Relaxed structures: P42/mnm TiO2(100) on Pmmn CrSBr(001)

5 cells of TiO2(100) on 4 of CrSBr(001), with [010] along [010]; the film is strained by +3.5% and −4.6% in the plane and +0.4% along its normal. The learned potential PET-MAD placed the film on the substrate, for up to three pairs of terminations. DFT then relaxed up to 6 Å on each side of the interface, with the rest of the substrate held and the rest of the film rigid, and the same atoms of each slab alone.

The interface (24 Br, 24 Cr, 80 O, 24 S and 40 Ti atoms), relaxed in r2SCAN+rVV10:
192
Lattice="0 4.7459 0 -14.1011 0 0 0 0 56" pbc="T T F"
Br -10.576 2.373 7.14
Br -7.051 2.373 7.14
Br -3.525 2.373 7.14
Br 0 2.373 7.14
Cr -12.338 2.373 8.917
Cr -8.813 2.373 8.917
Cr -5.288 2.373 8.917
Cr -1.763 2.373 8.917
S -12.338 0 9.322
S -8.813 0 9.322
S -5.288 0 9.322
S -1.763 0 9.322
S -10.576 2.373 10.53
S -7.051 2.373 10.53
S -3.525 2.373 10.53
S 0 2.373 10.53
Cr -10.576 0 10.934
Cr -7.051 0 10.934
Cr -3.525 0 10.934
Cr 0 0 10.934
Br -12.338 0 12.711
Br -8.813 0 12.711
Br -5.288 0 12.711
Br -1.763 0 12.711
Br -10.576 2.373 15.114
Br -7.051 2.373 15.114
Br -3.525 2.373 15.114
Br 0 2.373 15.114
Cr -12.338 2.373 16.891
Cr -8.813 2.373 16.891
Cr -5.288 2.373 16.891
Cr -1.763 2.373 16.891
S -12.338 0 17.295
S -8.813 0 17.295
S -5.288 0 17.295
S -1.763 0 17.295
S -10.576 2.373 18.503
S -7.051 2.373 18.503
S -3.525 2.373 18.503
S 0 2.373 18.503
Cr -10.576 0 18.908
Cr -7.051 0 18.908
Cr -3.525 0 18.908
Cr 0 0 18.908
Br -12.338 0 20.685
Br -8.813 0 20.685
Br -5.288 0 20.685
Br -1.763 0 20.685
Br -10.576 2.373 23.087
Br -7.051 2.373 23.087
Br -3.525 2.373 23.087
Br 0 2.373 23.087
Cr -12.337 2.371 24.868
Cr -8.814 2.37 24.868
Cr -5.289 2.369 24.868
Cr -1.762 2.37 24.868
S -12.335 4.744 25.275
S -8.815 4.743 25.275
S -5.291 4.742 25.274
S -1.76 4.743 25.274
S -14.098 2.37 26.479
S -10.575 2.37 26.479
S -7.053 2.367 26.479
S -3.526 2.368 26.478
Cr -14.096 4.74 26.886
Cr -10.575 4.74 26.889
Cr -7.055 4.738 26.887
Cr -3.526 4.738 26.885
Br -12.325 0.008 28.67
Br -8.821 0.006 28.673
Br -5.301 0.002 28.659
Br -1.754 0.004 28.655
O -10.482 2.268 30.746
O -13.318 2.264 30.771
O -7.641 2.267 30.761
O -4.824 2.257 30.798
O -2.026 2.257 30.804
Ti -11.892 2.755 31.788
Ti -9.066 2.755 31.782
Ti -6.243 2.755 31.815
Ti -3.427 2.755 31.842
Ti -0.612 2.755 31.826
O -10.477 3.948 32.582
O -7.661 3.95 32.59
O -13.294 3.952 32.594
O -4.841 3.957 32.605
O -2.016 3.958 32.609
O -11.888 1.47 33.13
O -9.068 1.47 33.125
O -6.248 1.469 33.149
O -3.428 1.468 33.168
O -0.607 1.468 33.156
Ti -13.293 0.427 34.024
Ti -10.477 0.428 34.009
Ti -7.662 0.427 34.018
Ti -4.841 0.427 34.037
Ti -2.015 0.427 34.041
O -11.883 4.334 34.958
O -9.071 4.335 34.957
O -6.254 4.33 34.966
O -3.429 4.326 34.972
O -0.601 4.329 34.968
O -13.297 1.958 35.421
O -10.478 1.961 35.417
O -7.659 1.96 35.42
O -4.839 1.956 35.425
O -2.017 1.955 35.427
Ti -11.888 2.825 36.357
Ti -9.068 2.825 36.357
Ti -6.247 2.825 36.357
Ti -3.427 2.825 36.357
Ti -0.607 2.825 36.357
O -13.299 3.733 37.286
O -10.478 3.733 37.286
O -7.658 3.733 37.286
O -4.838 3.733 37.286
O -2.018 3.733 37.286
O -11.888 1.36 37.73
O -9.068 1.36 37.73
O -6.248 1.36 37.73
O -3.427 1.36 37.73
O -0.607 1.36 37.73
Ti -13.298 0.452 38.659
Ti -10.478 0.452 38.659
Ti -7.657 0.452 38.659
Ti -4.837 0.452 38.659
Ti -2.017 0.452 38.659
O -11.888 4.291 39.588
O -9.068 4.291 39.588
O -6.248 4.291 39.588
O -3.427 4.291 39.588
O -0.607 4.291 39.588
O -13.298 1.918 40.032
O -10.478 1.918 40.032
O -7.657 1.918 40.032
O -4.837 1.918 40.032
O -2.017 1.918 40.032
Ti -11.888 2.825 40.961
Ti -9.068 2.825 40.961
Ti -6.247 2.825 40.961
Ti -3.427 2.825 40.961
Ti -0.607 2.825 40.961
O -13.299 3.733 41.89
O -10.478 3.733 41.89
O -7.658 3.733 41.89
O -4.838 3.733 41.89
O -2.018 3.733 41.89
O -11.888 1.36 42.334
O -9.068 1.36 42.334
O -6.248 1.36 42.334
O -3.427 1.36 42.334
O -0.607 1.36 42.334
Ti -13.298 0.452 43.263
Ti -10.478 0.452 43.263
Ti -7.657 0.452 43.263
Ti -4.837 0.452 43.263
Ti -2.017 0.452 43.263
O -11.888 4.34 44.202
O -9.068 4.34 44.202
O -6.247 4.34 44.202
O -3.427 4.34 44.202
O -0.607 4.34 44.202
O -13.298 1.968 44.653
O -10.478 1.968 44.653
O -7.658 1.968 44.653
O -4.838 1.968 44.653
O -2.018 1.968 44.653
Ti -11.894 2.797 45.594
Ti -9.074 2.797 45.594
Ti -6.253 2.797 45.594
Ti -3.433 2.797 45.594
Ti -0.613 2.797 45.594
O -13.298 3.835 46.485
O -10.478 3.835 46.485
O -7.658 3.835 46.485
O -4.838 3.835 46.485
O -2.018 3.835 46.485
O -11.886 1.579 47.019
O -9.066 1.579 47.019
O -6.246 1.579 47.019
O -3.426 1.579 47.019
O -0.605 1.579 47.019
Ti -13.3 0.38 47.807
Ti -10.479 0.38 47.807
Ti -7.659 0.38 47.807
Ti -4.839 0.38 47.807
Ti -2.019 0.38 47.807
O -11.888 4.657 48.853
O -9.068 4.657 48.853
O -6.248 4.657 48.853
O -3.428 4.657 48.853
O -0.607 4.657 48.853

The strained slab of P42/mnm TiO2(100) alone (80 O and 40 Ti atoms), relaxed in r2SCAN+rVV10:
120
Lattice="0 4.7459 0 -14.1011 0 0 0 0 32" pbc="T T F"
O -13.298 2.276 6.951
O -10.478 2.278 6.95
O -7.658 2.277 6.951
O -4.838 2.277 6.951
O -2.017 2.277 6.951
Ti -11.889 2.74 7.998
Ti -9.068 2.74 7.998
Ti -6.248 2.74 7.998
Ti -3.428 2.74 7.998
Ti -0.607 2.74 7.998
O -13.298 3.932 8.797
O -10.478 3.932 8.798
O -7.658 3.931 8.798
O -4.838 3.931 8.798
O -2.017 3.931 8.798
O -11.888 1.448 9.327
O -9.068 1.448 9.327
O -6.248 1.448 9.327
O -3.427 1.448 9.327
O -0.607 1.448 9.327
Ti -13.299 0.413 10.217
Ti -10.478 0.412 10.216
Ti -7.658 0.413 10.217
Ti -4.838 0.413 10.217
Ti -2.018 0.412 10.217
O -11.888 4.323 11.16
O -9.068 4.323 11.161
O -6.248 4.323 11.16
O -3.428 4.323 11.161
O -0.607 4.322 11.16
O -13.298 1.949 11.61
O -10.478 1.95 11.61
O -7.658 1.949 11.61
O -4.837 1.949 11.61
O -2.017 1.949 11.61
Ti -11.887 2.813 12.548
Ti -9.067 2.813 12.548
Ti -6.247 2.813 12.548
Ti -3.427 2.813 12.548
Ti -0.607 2.813 12.548
O -13.298 3.721 13.477
O -10.478 3.721 13.477
O -7.658 3.721 13.477
O -4.838 3.721 13.477
O -2.017 3.721 13.477
O -11.888 1.347 13.921
O -9.068 1.347 13.921
O -6.247 1.347 13.921
O -3.427 1.347 13.921
O -0.607 1.347 13.921
Ti -13.297 0.44 14.85
Ti -10.477 0.44 14.85
Ti -7.657 0.44 14.85
Ti -4.837 0.44 14.85
Ti -2.017 0.44 14.85
O -11.888 4.278 15.779
O -9.067 4.278 15.779
O -6.247 4.278 15.779
O -3.427 4.278 15.779
O -0.607 4.278 15.779
O -13.297 1.906 16.223
O -10.477 1.906 16.223
O -7.657 1.906 16.223
O -4.837 1.906 16.223
O -2.017 1.906 16.223
Ti -11.887 2.813 17.152
Ti -9.067 2.813 17.152
Ti -6.247 2.813 17.152
Ti -3.427 2.813 17.152
Ti -0.607 2.813 17.152
O -13.298 3.721 18.081
O -10.478 3.721 18.081
O -7.658 3.721 18.081
O -4.838 3.721 18.081
O -2.017 3.721 18.081
O -11.888 1.347 18.525
O -9.068 1.347 18.525
O -6.247 1.347 18.525
O -3.427 1.347 18.525
O -0.607 1.347 18.525
Ti -13.297 0.44 19.454
Ti -10.477 0.44 19.454
Ti -7.657 0.44 19.454
Ti -4.837 0.44 19.454
Ti -2.017 0.44 19.454
O -11.887 4.328 20.393
O -9.067 4.328 20.393
O -6.247 4.328 20.393
O -3.427 4.328 20.393
O -0.607 4.328 20.393
O -13.298 1.955 20.844
O -10.478 1.955 20.844
O -7.657 1.955 20.844
O -4.837 1.955 20.844
O -2.017 1.955 20.844
Ti -11.893 2.785 21.785
Ti -9.073 2.785 21.785
Ti -6.253 2.785 21.785
Ti -3.433 2.785 21.785
Ti -0.613 2.785 21.785
O -13.298 3.822 22.676
O -10.478 3.822 22.676
O -7.658 3.822 22.676
O -4.837 3.822 22.676
O -2.017 3.822 22.676
O -11.886 1.566 23.21
O -9.066 1.566 23.21
O -6.245 1.566 23.21
O -3.425 1.566 23.21
O -0.605 1.566 23.21
Ti -13.299 0.368 23.997
Ti -10.479 0.368 23.997
Ti -7.659 0.368 23.997
Ti -4.838 0.368 23.997
Ti -2.018 0.368 23.997
O -11.888 4.644 25.044
O -9.068 4.644 25.044
O -6.247 4.644 25.044
O -3.427 4.644 25.044
O -0.607 4.644 25.044
